Relaxed structures: amorphous Nb50Hf25La25 oxide

A learned potential made each cell by melting and quenching, and DFT then relaxed it at 0 K.

A cell of the glass, with its volume free (Hf8La8Nb16O68), relaxed in r2SCAN+rVV10:
100
Lattice="11.1958 0 0 0 11.1958 0 0 0 11.1958" pbc="T T T"
O 10.547 5.821 0.006
Nb 6.358 4.913 0.163
O 5.366 8.919 0.396
O 0.63 8.933 0.466
O 7.978 10.178 0.541
Nb 5.468 1.997 0.564
O 2.395 6.874 0.561
Nb 9.74 9.701 0.722
O 7.165 3.062 0.818
O 4.891 4.044 1.041
O 2.969 10.124 0.957
O 1.496 0.954 1.192
O 7.259 5.955 1.485
O 1.902 3.65 1.617
O 9.28 4.052 1.782
Hf 9.348 6.007 1.779
O 8.939 8.096 1.85
O 3.989 1.713 1.954
O 9.184 1.402 2.095
La 3.909 8.064 2.1
O 6.423 1.257 2.185
Nb 3.012 0.212 2.359
La -0.001 2.63 2.494
O 0.024 6.552 2.476
O 10.365 10.077 2.515
Nb 7.97 2.591 2.618
O 4.958 6.17 2.97
La 3.606 4.008 3.107
O 4.449 10.309 3.088
O 6.571 4.035 3.493
Nb 8.473 8.63 3.616
O 1.524 8.855 3.561
Nb 6.671 5.923 3.733
O 8.707 6.267 3.738
O 6.748 7.962 3.683
O 7.848 10.298 3.808
O 1.843 0.21 3.862
O 2.509 6.374 3.944
Hf 5.917 0.292 3.982
Nb 0.74 6.966 4.134
O 9.405 3.272 4.151
Nb 0.227 10.056 4.208
O 10.733 0.763 4.415
O 4.693 1.75 4.455
O 7.448 1.662 4.473
O 1.661 2.861 4.456
O 10.272 8.45 4.635
O 0.079 5.656 5.194
O 4.047 4.769 5.342
Nb 1.302 1.418 5.537
Hf 9.218 1.783 5.495
O 6.874 5.758 5.595
O 4.706 7.611 5.801
La 5.764 3.207 5.875
Nb 3.379 6.441 5.931
O 5.902 10.792 5.902
O 0.749 10.237 6.054
La 9.279 5.216 6.197
O 1.74 7.565 6.217
O 2.625 0.932 6.636
O 11.026 1.983 6.652
O 8.711 0.274 6.752
O 8.315 3.137 6.806
O 7.635 8.886 7.095
Nb 7.041 10.706 7.357
O 4.121 2.951 7.716
La 6.167 6.977 7.747
Hf 1.2 8.885 7.685
O 3.791 6.047 7.76
O 6.447 1.411 7.944
O 6.262 4.615 7.903
O 8.833 6.819 7.908
O 10.537 9.381 8.133
La 3.951 0.796 8.547
O 10.447 4.535 8.516
La 10.308 0.73 8.658
Hf 7.302 3.064 8.704
Nb 8.917 8.477 8.743
O 5.619 10.049 8.685
Hf 4.212 4.439 8.963
O 2.189 9.972 9.006
O 8.23 10.41 9.107
O 1.07 7.416 9.162
O 9.002 2.422 9.545
O 1.436 1.198 9.658
O 7.191 8.108 9.698
O 2.482 4.328 9.88
O 5.747 3.247 10.04
Nb 9.899 4.149 10.146
O 5.359 5.886 10.142
O 7.992 4.741 10.156
O 9.706 8.288 10.52
Nb 6.488 9.77 10.48
O 3.755 1.858 10.68
O 5.95 0.5 10.754
O 10.627 10.993 10.839
Hf 1.478 10.737 10.852
Hf 1.961 2.808 10.976
Nb 0.807 7.178 10.966
O 11.112 3.035 11.053

A cell of the glass, with its volume free (Hf8La8Nb16O68), relaxed in r2SCAN+rVV10:
100
Lattice="11.0305 0 0 0 11.0305 0 0 0 11.0305" pbc="T T T"
O 0.136 0.277 0.328
O 4.399 7.083 0.29
O 1.072 3.661 0.431
O 3.225 9.349 0.456
O 8.244 10.573 0.502
O 9.545 8.444 0.714
O 6.564 8.626 0.731
Hf 6.978 0.997 1.115
O 5.789 2.69 1.35
O 2.093 5.947 1.359
O 9.462 4.375 1.711
O 0.982 9.23 1.827
Nb 0.29 4.694 1.916
O 5.669 5.416 1.906
O 2.85 0.519 1.951
Hf 3.86 6.364 2.247
La 8.6 6.63 2.243
O 8.588 1.661 2.263
Nb 2.681 9.777 2.304
La 9.921 10.443 2.335
O 6.114 0.024 2.698
O 4.108 8.422 2.748
O 3.544 4.322 2.812
O 11.005 6.325 2.795
Nb 5.379 3.645 2.869
O 0.251 3.569 3.368
Hf 9.112 3.213 3.513
O 7.148 3.692 3.625
O 9.319 8.355 3.615
O 0.67 0.393 3.832
O 4.626 2.137 3.924
O 6.963 7.012 3.885
O 3.245 6.572 4.206
O 1.887 8.875 4.169
Nb 5.293 0.368 4.272
O 3.503 10.546 4.372
O 8.868 5.184 4.477
O 8.497 10.517 4.59
O 5.315 4.876 4.786
La 0.192 7.282 4.882
Hf 3.885 8.411 4.875
Hf 7.803 8.565 5.01
O 5.753 9.361 4.971
La 2.848 4.323 5.051
O 9.141 2.092 5.209
Nb 7.031 5.517 5.157
Nb 1.468 10.577 5.197
O 6.502 0.983 5.493
O 0.033 9.62 5.852
Nb 8.374 0.634 6.048
O 0.891 3.333 6.162
O 9.403 7.784 6.196
O 6.978 7.02 6.401
O 2.179 0.674 6.619
O 2 6.302 6.572
O 4.558 7.595 6.645
O 2.691 9.18 6.633
O 7.333 4.247 6.709
O 3.929 3.227 6.752
O 7.709 9.574 6.893
O 9.741 0.088 7.317
Nb 9.907 9.096 7.521
O 5.029 10.672 7.58
Hf 6.072 8.616 7.681
O 7.331 1.343 7.764
Nb 0.29 3.372 7.846
Nb 3.112 6.994 7.848
Nb 3.104 10.585 7.869
O 9.448 2.776 7.981
O 0.428 8.431 8.125
Nb 7.602 3.231 8.165
O 10.511 5.12 8.273
O 4.188 5.561 8.349
Nb 3.852 3.419 8.522
O 1.98 4.119 8.681
O 8.953 7.537 8.835
O 5.762 3.308 8.927
O 4.112 8.775 8.897
O 3.811 1.501 8.987
O 0.644 1.951 9.014
Hf 5.861 0.744 9.194
O 2.028 10.533 9.34
O 6.271 7.527 9.4
O 9.56 9.698 9.443
O 6.721 9.864 9.35
O 8.135 4.487 9.547
O 2.139 6.985 9.525
Nb 9.467 5.922 9.634
La 9.625 0.921 9.75
O 7.363 1.744 10.251
O 3.752 4.147 10.534
Hf 2.068 5.215 10.511
La 5.926 5.392 10.51
Nb 8.107 8.686 10.531
La 0.76 8.808 10.542
Nb 4.969 8.84 10.725
O 10.909 6.005 10.832
O 5.295 0.021 10.986
La 2.094 1.432 10.998
O 8.07 6.56 10.975

A cell of the glass, with its volume free (Hf8La8Nb16O68), relaxed in r2SCAN+rVV10:
100
Lattice="11.1655 0 0 0 11.1655 0 0 0 11.1655" pbc="T T T"
O 4.13 1.908 0.087
O 1.194 9.809 0.412
Nb 6.069 8.862 0.569
O 5.477 10.871 0.739
Nb 8.758 2.463 0.941
O 1.669 4.289 0.864
O 10.665 6.195 0.886
O 5.988 6.987 0.968
La 3.118 11.081 1.033
O 7.814 4.072 1.214
O 6.771 1.687 1.505
O 1.834 7.408 1.614
Hf 3.879 7.038 1.745
O 7.319 9.677 1.755
O 1.631 1.62 2.011
O 10.214 3.733 2.084
O 8.478 6.626 2.13
O 9.287 1.214 2.197
O 4.729 5.094 2.174
Hf 6.759 5.505 2.22
Nb 0.701 9.054 2.162
Nb 1.053 3.319 2.346
O 10.225 9.775 2.276
O 4.711 8.771 2.382
Nb 10.069 5.733 2.572
Nb 6.222 0.025 2.749
O 1.92 10.179 2.921
O 4.463 0.465 3.087
O 10.881 7.43 3.174
O 2.58 3.56 3.491
La 8.622 8.71 3.65
O 0.373 4.881 3.747
O 3.508 6.653 3.721
O 6.677 6.879 3.798
O 7.266 1.279 3.882
O 6.51 4.337 3.995
Nb 9.465 1.223 4.129
O 0.071 2 4.182
Hf 4.234 4.612 4.176
O 6.556 10.003 4.163
La 2.59 1.275 4.535
O 8.94 5.527 4.495
La 1.409 6.758 4.812
La 4.963 8.377 4.839
O 9.428 10.777 4.856
O 4.652 2.751 4.97
O 1.321 9.074 5.106
Hf 6.639 2.631 5.244
O 8.844 2.528 5.374
Nb 7.327 5.873 5.448
O 9.927 8.081 5.571
O 5.227 5.818 5.681
O 2.848 5.015 5.791
La 10.806 3.798 5.858
O 6.913 7.683 6.099
O 3.929 10.395 6.159
O 1.815 2.695 6.348
O 3.019 7.684 6.491
O 1.534 0.16 6.568
O 7.113 4.166 6.566
O 6.291 1.224 6.729
Nb 2.041 9.483 6.719
O 0.08 6.003 6.76
Nb 3.853 5.793 7.177
O 8.464 6.227 7.214
Nb 10.074 7.448 7.186
Nb 5.104 0.055 7.505
O 6.235 9.726 7.644
O 10.88 2.359 7.844
O 0.37 8.879 7.755
Nb 1.757 1.685 7.907
O 3.619 1.248 8.091
O 4.892 4.472 8.088
O 4.898 7.322 8.212
Hf 6.974 7.731 8.196
O 8.802 8.627 8.165
Hf 7.012 4.365 8.63
O 2.692 5.875 8.659
O 2.794 9.501 8.656
O 8.9 3.745 9.026
La 8.227 10.769 8.986
O 1.024 0.273 9.201
O 5.895 0.412 9.357
O 1.695 2.963 9.356
Nb 10.706 3.411 9.449
O 6.955 6.102 9.374
Hf 3.38 7.762 9.482
O 0.115 5.15 9.65
Nb 0.631 9.697 9.686
O 1.321 7.793 9.974
O 6.077 3.25 10.074
O 6.924 8.907 10.08
O 10.057 9.863 10.067
La 3.686 3.977 10.16
O 8.065 1.42 10.587
Nb 5.947 1.518 10.924
O 10.419 2.478 11.029
O 3.34 6.209 11.044
Hf 1.186 6.129 11.085
O 4.181 8.719 11.06

A cell of the glass, with its volume free (Hf8La8Nb16O68), relaxed in r2SCAN+rVV10:
100
Lattice="11.052 0 0 0 11.052 0 0 0 11.052" pbc="T T T"
O 10.585 2.336 0.036
O 2.069 8.377 0.043
O 4.403 9.991 0.119
O 8.551 0.317 0.266
O 10.469 6.996 0.545
Nb 3.126 0.315 0.594
La 4.522 7.761 0.811
Nb 0.335 8.508 0.991
O 7.668 2.85 1.122
Hf 0.99 3.166 1.195
Hf 8.455 7.397 1.229
Hf 4.122 4.652 1.298
O 8.605 5.247 1.483
O 6.022 5.529 1.469
O 4.24 1.258 1.682
O 9.715 9.168 1.713
O 2.038 10.532 1.787
Nb 7.991 1.106 1.852
O 0.22 4.881 2.148
O 6.754 8.314 2.055
O 2.605 3.882 2.225
O 3.572 6.338 2.26
O 6.502 0.081 2.35
Nb 6.968 4.194 2.409
O 5.199 3.478 2.728
O 0.882 2.004 2.826
O 1.033 8.388 2.792
O 4.22 9.296 2.953
O 9.277 0.766 3.114
Nb 9.728 5.15 3.143
O 9.186 7.071 3.212
O 9.332 3.342 3.403
Hf 5.147 1.509 3.459
O 7.148 2.224 3.632
Nb 6.132 9.228 3.631
La 2.036 5.709 3.8
O 7.566 5.113 3.901
Nb 2.515 9.503 3.861
La 10.034 9.491 4.002
O 3.253 0.644 4.079
O 0.997 10.617 4.527
Hf 1.398 1.555 4.605
O 5.681 7.75 4.649
O 2.495 7.831 4.731
O 7.774 9.179 4.654
O 5.696 10.926 4.768
Nb 8.764 2.01 4.891
O 10.554 5.368 4.866
O 3.836 5.308 5.218
O 4.531 2.333 5.356
O 10.71 2.295 5.439
O 9.201 0.307 5.503
La 7.859 6.772 5.564
O 1.689 3.646 5.675
O 3.409 9.784 5.665
O 10.138 7.892 5.885
Nb 4.027 0.469 6.081
O 8.82 3.791 6.125
O 7.29 1.842 6.25
Nb 10.847 4.097 6.384
Hf 3.563 3.923 6.535
La 4.221 7.387 6.478
O 2.428 1.198 6.684
O 6.413 5.173 6.699
La 7.506 10.478 6.758
Nb 7.044 3.539 7.231
O 0.537 5.759 7.183
O 6.745 8.055 7.337
O 5.173 10.872 7.442
Nb 10.62 7.483 7.603
O 3.415 5.605 7.747
O 0.692 9.196 7.728
O 5.11 3.068 7.883
O 9.002 6.453 7.997
O 10.598 3.523 8.116
O 9.186 8.846 8.386
O 9.675 0.514 8.604
O 2.562 3.384 8.565
O 3.536 8.862 8.555
O 7.77 3.547 8.853
La 0.676 1.722 9.135
O 0.981 7.206 9.129
Nb 7.626 7.701 9.122
O 7.19 10.329 9.125
Nb 1.796 9.113 9.241
Hf 2.037 5.455 9.285
Hf 5.214 9.998 9.304
Nb 4.142 2.685 9.54
O 4.582 0.932 9.745
O 5.817 8.083 9.809
O 2.111 10.905 9.812
Nb 9.169 10.346 9.851
La 9.38 4.373 10.346
O 7.838 6.31 10.379
O 10.933 9.688 10.419
O 0.803 4.472 10.488
O 3.407 5.677 10.668
O 8.282 8.687 10.704
O 5.042 3.51 10.838
O 2.441 2.16 10.967

A cell of the glass, with its volume free (Hf8La8Nb16O68), relaxed in r2SCAN+rVV10:
100
Lattice="11.2612 0 0 0 11.2612 0 0 0 11.2612" pbc="T T T"
O 4.906 0.007 0.195
O 0.293 0.642 0.21
O 5.916 2.471 0.15
O 2.026 9.832 0.269
O 8.867 2.7 0.674
Hf 11.033 2.53 0.913
Nb 0.126 10.147 1.041
O 0.71 4.338 1.347
O 3.82 4.108 1.397
Hf 8.134 6.799 1.364
O 6.976 5.025 1.501
Hf 4.952 5.852 1.634
O 3.522 7.153 1.593
Nb 5.763 0.946 1.655
O 0.611 8.33 1.883
Hf 2.569 8.834 1.961
O 1.497 2.143 2.068
O 9.379 5.414 2.091
O 6.288 7.58 2.054
O 9.994 10.818 2.165
Nb 8.292 3.744 2.259
O 6.697 10.637 2.323
Nb 2.211 3.997 2.407
O 6.879 2.271 2.503
O 8.962 8.134 2.494
O 1.612 10.696 2.569
O 4.345 1.219 2.749
O 10.049 2.913 2.93
O 4.204 9.683 2.985
Nb 5.99 9.036 3.29
La 11.021 6.828 3.398
Hf 2.256 0.977 3.568
O 4.843 5.264 3.563
O 1.725 5.414 3.582
Hf 9.136 9.861 3.673
O 2.843 2.986 4.004
O 2.373 8.297 4.034
O 7.781 4.004 4.074
La 5.405 3.151 4.437
O 0.417 1.256 4.458
O 10.579 8.875 4.516
O 7.345 9.252 4.55
Nb 10.782 2.866 4.784
O 10.265 4.851 4.831
O 5.085 8.073 4.788
O 5.098 10.83 4.982
La 3.354 6.233 5.124
Nb 3.551 9.44 5.109
O 2.404 10.919 5.217
O 9.253 11.178 5.196
O 8.016 6.736 5.371
Nb 8.468 5.047 5.663
O 6.622 1.595 6.025
O 9.447 2.547 6
O 0.921 3.2 6.091
O 4.191 4.293 6.199
La 0.165 10.184 6.19
O 3.844 1.767 6.372
O 6.699 4.379 6.392
O 2.7 8.262 6.462
Nb 5.266 0.451 6.661
Hf 8.457 0.811 6.811
La 6.683 8.195 6.931
O 4.496 9.74 7.04
Nb 2.638 3.215 7.059
O 0.141 7.868 7.073
O 1.765 5.229 7.206
O 4.786 6.627 7.286
O 9.218 5.112 7.378
O 6.972 10.798 7.503
Nb 5.435 4.927 7.722
O 9.92 11.021 7.769
Nb 0.897 6.631 8.117
O 8.76 7.898 8.116
O 1.75 10.313 8.241
O 1.862 2.192 8.316
La 10.642 3.378 8.344
Nb 3.019 9.015 8.308
O 8.618 2.041 8.499
O 6.917 6.073 8.457
O 4.842 0.718 8.611
O 3.813 4.048 8.605
Nb 8.698 6.206 9.103
O 6.121 3.554 9.16
O 10.802 5.932 9.171
O 2.227 7.483 9.151
O 6.592 9.166 9.522
La 8.951 9.79 9.505
O 4.025 9.708 9.67
Nb 5.802 10.797 9.776
O 8.626 4.438 9.898
Hf 7.683 2.658 10.14
La 2.369 0.496 10.197
O 7.382 0.456 10.341
O 11.229 2.997 10.338
Nb 4.564 3.623 10.522
O 8.519 7.203 10.747
O 3.123 2.547 10.762
O 4.905 5.437 10.862
O 10.553 9.288 10.927

A cell of the glass, with its volume free (Hf8La8Nb16O68), relaxed in r2SCAN+rVV10:
100
Lattice="11.3055 0 0 0 11.3055 0 0 0 11.3055" pbc="T T T"
O 1.961 0.814 0.075
O 0.689 6.811 0.05
O 4.636 11.033 0.348
O 7.688 0.057 0.375
O 0.964 9.596 0.363
O 2.062 3.795 0.62
O 4.712 2.593 0.8
Nb 0.65 5.033 0.816
Hf 8.416 4.736 1.26
O 6.5 5.547 1.331
O 10.431 8.304 1.611
O 10.988 0.19 1.705
O 10.47 4.497 1.714
La 4.156 4.622 1.698
O 5.218 7.864 1.771
La 3.367 1.018 2.077
O 7.715 2.886 2.062
La 6.494 10.286 2.121
Nb 0.336 9.951 2.287
O 1.802 5.506 2.47
O 8.465 6.028 2.949
Hf 6.539 6.799 2.994
O 7.694 8.531 3.082
O 1.924 10.435 3.083
O 1.479 1.903 3.297
Hf 9.558 7.704 3.368
O 4.457 10.23 3.413
O 8.354 0.032 3.459
O 4.081 3.057 3.52
O 6.067 1.226 3.584
Nb 8.045 1.947 3.603
O 4.979 5.716 3.655
O 2.114 7.861 3.666
O 9.885 2.482 3.831
O 10.496 9.63 3.807
Nb 1.438 6.083 4.233
O 10.966 6.586 4.195
Nb 3.2 9.258 4.376
Nb 0.338 2.498 4.526
O 0.794 4.244 4.842
Nb 5.135 2.411 4.855
O 7.239 3.055 4.891
O 6.571 7.065 5.132
Hf 9.071 10.424 5.118
O 9.209 8.252 5.445
O 2.8 5.818 5.512
O 4.172 8.07 5.488
O 3.882 1.31 5.586
Hf 4.77 5.962 5.638
O 9.025 0.933 5.943
O 7.274 9.844 5.948
O 2.422 9.985 5.927
O 0.437 1.433 6.115
O 5.21 4.02 6.071
O 0.95 7.638 6.433
Nb 7.666 7.713 6.609
O 10.565 10.216 6.713
O 6.337 1.276 6.906
La 2.465 0.55 7.192
La 7.447 3.55 7.195
O 7.286 6.009 7.346
Nb 10.887 8.417 7.277
Nb 6.622 10.894 7.478
Hf 10.158 0.931 7.649
O 4.585 6.416 7.73
O 9.443 7.256 7.666
La 3.105 8.306 7.699
O 4.832 10.254 7.657
O 7.204 8.547 8.216
O 11.125 2.687 8.358
O 8.519 10.903 8.361
O 8.731 2.126 8.624
O 9.108 4.78 8.62
O 3.218 4.296 8.841
O 0.383 0.293 8.993
O 0.367 8.438 9.008
O 2.663 10.183 8.974
O 6.003 3.78 9.127
O 3.856 1.219 9.229
Nb 4.769 5.18 9.173
Hf 8.312 6.519 9.335
O 6.28 11.035 9.5
Nb 9.861 3.41 9.677
Nb 4.27 10.793 9.807
La 1.891 2.786 9.871
O 6.405 6.442 9.916
O 9.233 8.203 10.097
O 4.411 8.635 10.098
Hf 8.099 10.068 10.221
O 0.118 4.448 10.337
O 10.069 10.27 10.787
Nb 0.214 0.288 10.915
La 6.492 1.957 10.884
O 10.771 1.958 10.901
O 4.19 5.924 10.88
Nb 10.976 8.344 10.914
O 8.411 3.353 10.973
O 8.992 5.908 11.105
Nb 5.443 7.578 11.195
O 6.924 8.761 11.289
